Relaxed point defects in NaMgCs13Ge16 (P21/c)

Each is one defect in a periodic cell, named by the atoms that it adds and removes. Nearby atoms may have rearranged, and its site needn't be the most stable one. Unless it was free, the lattice is the bulk crystal's, which may come from another functional.

One interstitial Cs atom (Cs53Ge64Mg4Na4, charge +1), relaxed in r2SCAN:
125
Lattice="13.655 0 -13.5742 -0.0576 13.7065 -13.7033 0.0576 13.7065 13.7033" pbc="T T T"
Ge 12.994 9.594 -21.537
Ge 9.467 14.601 -21.011
Mg 6.788 13.737 -20.466
Cs 13.625 13.704 -20.425
Cs 9.967 11.076 -19.889
Ge 5.835 13.193 -17.877
Cs 11.073 7.507 -17.325
Cs 9.386 14.406 -17.288
Ge 12.668 12.977 -16.355
Cs 7.463 10.061 -16.333
Ge 11.006 11.067 -16.313
Cs 12.963 16.821 -16.044
Ge 9.362 18.028 -16.031
Ge 12.983 24.655 -14.702
Ge 12.91 11.024 -14.629
Ge 10.935 12.743 -14.404
Ge 7.443 17.919 -14.404
Ge 9.464 5.946 -14.141
Ge 9.441 19.629 -14.083
Mg 6.806 6.87 -13.664
Cs 6.77 13.719 -13.66
Na 13.619 13.729 -13.553
Mg 6.784 20.55 -13.608
Cs 13.64 20.549 -13.556
Cs 9.972 9.457 -13.003
Cs 9.968 23.195 -13.006
Ge 6.141 9.5 -12.87
Ge 2.652 14.671 -12.872
Cs 10.503 16.271 -12.838
Ge 5.84 7.469 -11.166
Ge 4.224 9.39 -11.239
Cs 0.625 10.595 -11.229
Ge 5.799 21.119 -11.098
Ge 2.589 16.349 -10.965
Ge 0.925 14.442 -10.915
Cs 6.135 17.361 -10.938
Cs 11.113 13.028 -10.468
Cs 11.121 26.748 -10.484
Cs 9.281 6.219 -10.247
Cs 9.29 19.957 -10.234
Cs 4.208 13.014 -9.987
Cs 2.524 19.904 -9.947
Ge 12.762 7.613 -9.554
Ge 11.098 9.524 -9.48
Ge 12.769 21.329 -9.539
Ge 11.098 23.235 -9.467
Ge 7.751 14.23 -9.393
Ge 9.401 2.488 -9.255
Cs 7.453 10.275 -9.308
Ge 9.352 16.181 -9.269
Cs 7.461 24.02 -9.316
Cs 13.005 3.726 -9.238
Cs 12.984 17.478 -9.152
Ge 13.055 9.589 -7.854
Ge 7.426 16.224 -7.667
Ge 7.485 2.563 -7.639
Ge 11.094 7.881 -7.557
Cs 3.322 9.265 -7.492
Ge 11.093 21.586 -7.549
Cs 3.38 23.004 -7.477
Ge 9.448 14.532 -7.37
Cs 3.619 16.341 -7.384
Na -0.021 6.868 -6.84
Mg 6.797 13.684 -6.806
Cs 13.67 13.716 -6.73
Ge 4.116 12.817 -6.261
Cs 10.004 11.045 -6.17
Cs 10.329 4.447 -6.079
Cs 10.27 18.122 -6.099
Ge 2.563 5.833 -6.009
Ge 2.564 19.532 -6.016
Ge 6.16 11.154 -5.93
Ge 6.218 24.903 -5.897
Ge 0.598 17.827 -5.738
Cs 0.652 23.661 -4.408
Cs 6.193 3.444 -4.258
Cs 0.643 9.993 -4.33
Ge 4.245 11.225 -4.314
Ge 5.801 13.201 -4.264
Cs 6.185 17.111 -4.259
Ge 4.292 24.946 -4.294
Ge 2.549 4.189 -4.089
Ge 2.547 17.885 -4.097
Ge 0.894 6.108 -4.012
Ge 0.88 19.797 -4.03
Cs 11.099 7.497 -3.591
Cs 9.29 14.321 -3.439
Cs 4.37 7.502 -3.316
Cs 4.357 21.174 -3.328
Cs 2.517 0.68 -3.105
Cs 2.519 14.376 -3.083
Ge 12.785 12.923 -2.705
Ge 11.096 11.031 -2.632
Cs 7.456 10.29 -2.47
Ge 7.852 20.01 -2.472
Ge 7.81 6.249 -2.398
Ge 9.415 18.045 -2.382
Cs 12.992 16.81 -2.335
Ge 7.48 17.993 -0.789
Ge 11.106 12.682 -0.715
Cs 3.129 24.844 -0.726
Cs 3.673 4.26 -0.563
Cs 3.38 11.32 -0.63
Cs 3.677 17.92 -0.56
Cs 0.009 6.866 0.004
Na 0.023 27.39 -0.012
Ge 4.204 21.489 0.521
Ge 4.185 7.762 0.573
Ge 2.591 14.733 0.85
Cs 10.323 16.097 0.761
Ge 6.223 9.427 0.918
Ge 0.738 2.685 1.06
Ge 0.658 16.471 1.13
Ge 4.288 9.372 2.513
Cs 0.71 10.611 2.467
Cs 6.242 17.137 2.611
Ge 0.906 14.497 2.837
Ge 2.602 16.384 2.766
Cs 4.398 13.102 3.569
Cs 2.608 19.921 3.728
Ge 7.897 14.221 4.397
Cs 3.697 16.372 6.301
Na 0.034 6.861 6.851
Ge 4.252 12.888 7.509
Ge 0.649 17.842 7.988

Na in place of one Mg atom (Cs52Ge64Mg3Na5, charge -1), relaxed in r2SCAN:
124
Lattice="13.655 0 -13.5742 -0.0576 13.7065 -13.7033 0.0576 13.7065 13.7033" pbc="T T T"
Cs 12.924 17.414 -22.863
Ge 13.002 9.615 -21.561
Ge 9.438 14.621 -20.975
Cs 9.985 11.113 -19.882
Ge 5.753 13.209 -17.974
Cs 11.065 7.518 -17.338
Cs 9.229 14.35 -17.11
Ge 12.7 12.937 -16.4
Ge 11.038 11.027 -16.32
Cs 7.409 10.29 -16.159
Ge 9.375 18.102 -16.109
Cs 12.958 16.807 -16.043
Ge 12.993 10.973 -14.688
Ge 13.006 24.697 -14.717
Ge 7.435 18.021 -14.523
Ge 11.029 12.678 -14.406
Cs 3.33 11.29 -14.341
Ge 9.468 5.95 -14.128
Ge 9.476 19.671 -14.135
Na -0.055 13.703 -13.702
Mg 6.799 6.853 -13.639
Cs 13.634 20.539 -13.554
Cs 9.977 9.484 -13.006
Cs 10.27 16.119 -12.955
Cs 9.972 23.211 -13.046
Ge 6.175 9.405 -12.775
Ge 2.558 14.709 -12.841
Cs 0.67 10.613 -11.252
Ge 4.239 9.338 -11.184
Ge 5.793 7.36 -11.121
Cs 6.215 17.13 -11.106
Ge 5.777 21.041 -11.115
Ge 0.879 14.444 -10.86
Ge 2.544 16.354 -10.92
Cs 11.134 13.063 -10.489
Cs 11.129 26.761 -10.465
Cs 9.275 19.941 -10.257
Cs 9.269 6.227 -10.249
Cs 4.416 13.106 -10.095
Cs 2.504 19.869 -9.936
Ge 12.778 21.342 -9.554
Ge 12.744 7.615 -9.541
Ge 11.079 9.528 -9.47
Ge 11.113 23.251 -9.5
Ge 7.98 14.361 -9.395
Ge 9.564 16.342 -9.374
Cs 7.409 10.317 -9.28
Cs 7.453 23.945 -9.295
Ge 9.387 2.484 -9.242
Cs 13.01 17.483 -9.202
Ge 13.03 9.592 -7.836
Ge 7.625 16.366 -7.753
Ge 7.442 2.551 -7.661
Ge 11.097 21.619 -7.57
Ge 11.071 7.887 -7.546
Cs 3.325 9.255 -7.465
Cs 3.331 22.98 -7.487
Ge 9.645 14.73 -7.411
Cs 3.717 16.289 -7.36
Na -0.027 6.855 -6.851
Mg 6.828 -0.001 -6.787
Cs 0.154 13.61 -6.826
Na 6.828 13.714 -6.791
Cs 13.504 13.803 -6.749
Cs 9.94 11.127 -6.215
Ge 4.014 12.685 -6.168
Cs 10.323 4.432 -6.088
Cs 10.334 18.158 -6.108
Ge 2.559 5.795 -6.003
Ge 2.584 19.525 -6.029
Ge 6.213 24.861 -5.914
Ge 6.036 11.054 -5.827
Ge 0.626 17.818 -5.738
Cs 0.645 9.929 -4.373
Cs 6.203 3.468 -4.28
Cs 6.248 17.101 -4.297
Ge 4.268 24.928 -4.333
Ge 4.099 11.075 -4.204
Ge 5.678 13.058 -4.185
Ge 2.542 4.162 -4.074
Ge 2.577 17.884 -4.104
Ge 0.877 6.071 -4.019
Ge 0.911 19.796 -4.034
Cs 11.151 7.544 -3.638
Cs 9.243 14.306 -3.478
Cs 4.381 7.472 -3.318
Cs 4.387 21.186 -3.326
Cs 2.527 0.652 -3.109
Cs 2.52 14.351 -3.085
Ge 11.113 11.059 -2.654
Ge 12.778 12.968 -2.713
Ge 7.878 6.374 -2.46
Cs 7.442 10.285 -2.468
Ge 7.864 20.053 -2.453
Ge 9.416 18.073 -2.389
Cs 12.985 16.797 -2.322
Ge 7.48 18.008 -0.799
Ge 11.099 12.704 -0.732
Cs 3.385 11.294 -0.62
Cs 3.679 17.929 -0.569
Cs 3.682 4.203 -0.529
Cs 0.021 6.874 -0.021
Na 0.001 13.706 0
Mg 6.857 6.854 0.064
Ge 4.179 7.742 0.56
Ge 4.188 21.462 0.554
Ge 2.628 14.734 0.831
Cs 10.324 16.12 0.766
Ge 6.22 9.394 0.947
Ge 0.65 2.713 1.143
Ge 0.664 16.44 1.114
Ge 4.28 9.313 2.533
Cs 0.699 10.605 2.468
Cs 6.247 17.122 2.585
Ge 2.62 16.385 2.746
Ge 0.957 14.476 2.826
Cs 4.427 13.062 3.534
Cs 2.591 19.894 3.765
Ge 7.903 14.203 4.4
Cs 3.671 16.301 6.308
Na 0.028 6.851 6.85
Ge 4.217 12.791 7.4
Ge 0.654 17.799 7.987
Cs 0.731 9.996 9.288
